Relaxed structures: Fm-3m VN(100) on Fm-3m Co2MnGa(100)

2 cells of VN(100) on 1 of Co2MnGa(100), with [010] along [011]; the film is strained by −2.4% and −2.4% in the plane and +1.6% along its normal. The learned potential PET-MAD placed the film on the substrate, for up to three pairs of terminations. DFT then relaxed up to 6 Å on each side of the interface, with the rest of the substrate held and the rest of the film rigid, and the same atoms of each slab alone.

The interface (10 Co, 5 Ga, 5 Mn, 12 N and 12 V atoms), relaxed in r2SCAN+rVV10:
44
Lattice="4.0022 0 0 0 4.0022 0 0 0 38.4" pbc="T T F"
Ga 0 0 6.639
Mn 2.001 2.001 6.639
Co 2.001 0 8.054
Co 0 2.001 8.054
Mn 0 0 9.469
Ga 2.001 2.001 9.469
Co 2.001 0 10.884
Co 0 2.001 10.884
Ga 0 0 12.299
Mn 2.001 2.001 12.299
Co 2.001 0 13.714
Co 0 2.001 13.714
Mn 0 0 15.122
Ga 2.001 2.001 15.126
Co 2.001 0 16.545
Co 0 2.001 16.545
Ga 0 0 17.948
Mn 2.001 2.001 17.934
Co 2.002 0 19.421
Co 4.001 2.001 19.421
V 0.001 0 21.1
V 2 2.001 21.075
N 2.001 0 21.305
N 4.002 2.001 21.305
N 0 0 23.252
N 2.001 2.001 23.26
V 2 0 23.427
V 0 2.001 23.427
V 0 0 25.41
V 2.001 2.001 25.41
N 4.001 2.001 25.492
N 2.002 4.002 25.492
V 0 2.001 27.577
N 2.001 2.001 27.577
N 0 4.002 27.577
V 2.001 4.002 27.577
N 0.003 1.995 29.629
N 2.004 3.996 29.629
V 2.004 1.995 29.779
V 0.003 3.996 29.779
V 1.999 0.003 31.581
V 4 2.004 31.581
N 0.001 0.003 31.858
N 2.003 2.004 31.858

The slab of Fm-3m Co2MnGa(100) alone (10 Co, 5 Ga and 5 Mn atoms), relaxed in r2SCAN+rVV10:
20
Lattice="4.0022 0 0 0 4.0022 0 0 0 25.92" pbc="T T F"
Ga 0 0 6.593
Mn 2.001 2.001 6.593
Co 2.001 0 8.008
Co 0 2.001 8.008
Mn 0 0 9.423
Ga 2.001 2.001 9.423
Co 2.001 0 10.838
Co 0 2.001 10.838
Ga 0 0 12.252
Mn 2.001 2.001 12.252
Co 2.001 0 13.668
Co 0 2.001 13.668
Mn 0 0 15.091
Ga 2.001 2.001 15.077
Co 2.001 0 16.496
Co 0 2.001 16.496
Ga 0 0 17.932
Mn 2.001 2.001 17.903
Co 2.001 0 19.477
Co 0 2.001 19.477

The strained slab of Fm-3m VN(100) alone (12 N and 12 V atoms), relaxed in r2SCAN+rVV10:
24
Lattice="4.0022 0 0 0 4.0022 0 0 0 24" pbc="T T F"
N 1.981 0.151 6.684
N 3.969 2.141 6.686
V 3.992 0.13 6.996
V 1.956 2.154 6.995
V 1.897 0.072 8.827
V 0.046 2.211 8.827
N 3.916 0.19 8.918
N 2.028 2.086 8.918
N 1.945 0.111 10.937
N 0 2.158 10.936
V 3.934 0.165 11.057
V 2.014 2.102 11.059
V 1.972 0.132 13.028
N 3.973 0.132 13.028
N 1.972 2.133 13.028
V 3.973 2.133 13.028
N 1.975 0.127 15.08
N 3.976 2.128 15.08
V 3.975 0.127 15.23
V 1.974 2.128 15.23
V 1.97 0.136 17.032
V 3.971 2.137 17.032
N 3.974 0.136 17.309
N 1.973 2.137 17.309

The interface (10 Co, 5 Ga, 5 Mn, 12 N and 12 V atoms), relaxed in r2SCAN+rVV10:
44
Lattice="4.0022 0 0 0 4.0022 0 0 0 38.4" pbc="T T F"
Co 2.001 0 6.641
Co 0 2.001 6.641
Mn 0 0 8.056
Ga 2.001 2.001 8.056
Co 2.001 0 9.47
Co 0 2.001 9.47
Ga 0 0 10.886
Mn 2.001 2.001 10.886
Co 2.001 0 12.3
Co 0 2.001 12.3
Mn 0 0 13.715
Ga 2.001 2.001 13.715
Co 2.001 0 15.14
Co 0 2.001 15.14
Mn 2.001 2.001 16.522
Ga 0 0 16.557
Co 2.001 0 17.985
Co 0 2.001 17.985
Ga 2.001 2.001 19.248
Mn 0 0 19.432
V 0 2.002 21.197
V 2.001 4.001 21.196
N 0 0 21.497
N 2.001 2.002 21.542
N 2.001 0 23.515
N 0 2.002 23.515
V 4.002 0 23.585
V 2.001 2.002 23.602
V 2 0 25.633
V 0.001 2.003 25.633
N 4.001 0.002 25.697
N 2.002 2.001 25.71
N 2.001 0.001 27.804
V 4.002 0.001 27.804
V 2.001 2.002 27.804
N 4.002 2.002 27.804
N 2.004 1.997 29.856
N 0.003 3.998 29.856
V 0.002 1.997 30.006
V 2.003 3.998 30.006
V 4 0.005 31.808
V 1.999 2.006 31.808
N 2.002 0.005 32.085
N 0.001 2.006 32.085

The slab of Fm-3m Co2MnGa(100) alone (10 Co, 5 Ga and 5 Mn atoms), relaxed in r2SCAN+rVV10:
20
Lattice="4.0022 0 0 0 4.0022 0 0 0 25.92" pbc="T T F"
Co 2.001 0 6.593
Co 0 2.001 6.593
Mn 0 0 8.008
Ga 2.001 2.001 8.008
Co 2.001 0 9.423
Co 0 2.001 9.423
Ga 0 0 10.838
Mn 2.001 2.001 10.838
Co 2.001 0 12.252
Co 0 2.001 12.252
Mn 0 0 13.668
Ga 2.001 2.001 13.668
Co 2.001 0 15.087
Co 0 2.001 15.087
Ga 0 0 16.501
Mn 2.001 2.001 16.491
Co 2.001 0 17.95
Co 0 2.001 17.95
Ga 2.001 2.001 19.255
Mn 0 0 19.373
